Relaxed structures from a DFT study of SiCl2 adsorbed on Si/Ti-terminated C54-TiSi2(131) (axes a < b < c)

They can include metastable forms and reference structures, such as a clean host or a free molecule. Learned potentials proposed many of the starting structures, and made any amorphous part.

A slab (Cl2Si49Ti24), relaxed in rev-vdW-DF2 with the first 36 atoms held:
75
Lattice="11.2998 0 0 -0.3276 9.7828 0 0 0 22.5" pbc="T T F"
Ti 2.534 0.134 6.02
Si -0.004 1.211 6
Si 8.731 2.317 6.04
Ti 6.192 3.394 6.02
Si 3.653 4.472 6
Si 1.088 5.578 6.04
Ti 9.849 6.655 6.02
Si 7.311 7.733 6
Si 4.746 8.839 6.04
Si 6.667 0.95 6.576
Si 4.103 2.057 6.615
Ti 1.564 3.134 6.596
Si 10.325 4.211 6.576
Si 7.76 5.317 6.615
Ti 5.221 6.395 6.596
Si 2.682 7.472 6.576
Si 0.117 8.578 6.615
Ti 8.879 9.656 6.596
Si 4.083 0.167 8.302
Si 1.518 1.274 8.342
Ti 10.279 2.351 8.322
Si 7.74 3.428 8.302
Si 5.175 4.535 8.342
Ti 2.636 5.612 8.322
Si 0.098 6.689 8.302
Si 8.832 7.796 8.342
Ti 6.294 8.873 8.322
Si 8.189 1.013 8.918
Ti 5.651 2.09 8.898
Si 3.112 3.168 8.878
Si 0.547 4.274 8.918
Ti 9.308 5.351 8.898
Si 6.769 6.428 8.878
Si 4.204 7.535 8.918
Ti 1.666 8.612 8.898
Si 10.427 9.69 8.878
Si 0.512 2.392 10.634
Si 4.185 5.63 10.6
Si 1.659 6.733 10.595
Si 7.803 8.919 10.591
Si 5.591 0.265 10.688
Ti 3.043 1.328 10.673
Si 9.248 3.536 10.707
Ti 6.702 4.595 10.686
Ti 10.36 7.858 10.704
Ti 9.728 1.043 11.236
Si 7.221 2.155 11.172
Ti 2.09 4.293 11.224
Si 10.887 5.419 11.199
Ti 5.734 7.561 11.198
Si 3.247 8.663 11.174
Si 4.606 3.255 11.281
Si 8.256 6.533 11.286
Si 0.639 9.773 11.292
Ti 3.181 6.759 12.842
Si 0.801 7.695 12.793
Ti 7.099 0.294 12.886
Si 4.654 1.27 12.907
Ti 10.78 3.599 12.913
Si 9.113 8.957 12.904
Si 2.001 2.456 13.019
Si 8.332 4.606 12.96
Si 5.642 5.72 12.967
Si 11.202 1.21 13.484
Si 8.673 2.17 13.488
Ti 6.198 3.264 13.453
Si 3.625 4.291 13.508
Ti 9.898 6.618 13.54
Si 7.164 7.592 13.535
Si 4.746 8.606 13.499
Si 1.177 5.328 13.587
Ti 2.22 9.725 13.557
Si -0.261 8.911 14.524
Cl 1.558 9.378 15.915
Cl 10.196 7.389 15.971

A slab (Cl2Si49Ti24), relaxed in rev-vdW-DF2 with the first 36 atoms held:
75
Lattice="11.2998 0 0 -0.3276 9.7828 0 0 0 22.5" pbc="T T F"
Ti 2.534 0.134 6.02
Si -0.004 1.211 6
Si 8.731 2.317 6.04
Ti 6.192 3.394 6.02
Si 3.653 4.472 6
Si 1.088 5.578 6.04
Ti 9.849 6.655 6.02
Si 7.311 7.733 6
Si 4.746 8.839 6.04
Si 6.667 0.95 6.576
Si 4.103 2.057 6.615
Ti 1.564 3.134 6.596
Si 10.325 4.211 6.576
Si 7.76 5.317 6.615
Ti 5.221 6.395 6.596
Si 2.682 7.472 6.576
Si 0.117 8.578 6.615
Ti 8.879 9.656 6.596
Si 4.083 0.167 8.302
Si 1.518 1.274 8.342
Ti 10.279 2.351 8.322
Si 7.74 3.428 8.302
Si 5.175 4.535 8.342
Ti 2.636 5.612 8.322
Si 0.098 6.689 8.302
Si 8.832 7.796 8.342
Ti 6.294 8.873 8.322
Si 8.189 1.013 8.918
Ti 5.651 2.09 8.898
Si 3.112 3.168 8.878
Si 0.547 4.274 8.918
Ti 9.308 5.351 8.898
Si 6.769 6.428 8.878
Si 4.204 7.535 8.918
Ti 1.666 8.612 8.898
Si 10.427 9.69 8.878
Si 0.512 2.411 10.621
Si 4.181 5.64 10.632
Si 7.832 8.911 10.634
Si 5.592 0.259 10.685
Ti 3.059 1.322 10.659
Si 9.25 3.53 10.697
Ti 6.708 4.593 10.668
Si 1.636 6.755 10.663
Ti 10.356 7.857 10.669
Ti 9.727 1.048 11.196
Si 7.229 2.15 11.179
Ti 2.1 4.298 11.209
Si 10.899 5.414 11.241
Ti 5.751 7.554 11.16
Si 3.233 8.658 11.209
Si 0.946 0.042 11.26
Si 4.614 3.25 11.275
Si 8.268 6.52 11.32
Si 0.624 7.865 12.704
Ti 7.114 0.282 12.882
Si 4.676 1.25 12.894
Ti 10.786 3.516 12.909
Si 8.33 4.533 12.887
Ti 3.134 6.764 12.916
Si 1.931 2.431 12.952
Si 5.654 5.737 12.984
Si 9.262 8.991 12.992
Si 11.166 1.042 13.506
Si 8.733 2.096 13.539
Ti 6.204 3.249 13.453
Si 3.67 4.218 13.454
Si 7.186 7.603 13.46
Si 4.787 8.573 13.492
Si 1.211 5.169 13.615
Ti 9.86 6.535 13.69
Ti 2.229 9.746 13.664
Si 1.201 7.234 14.837
Cl 2.726 0.509 15.838
Cl 9.319 6.315 15.86
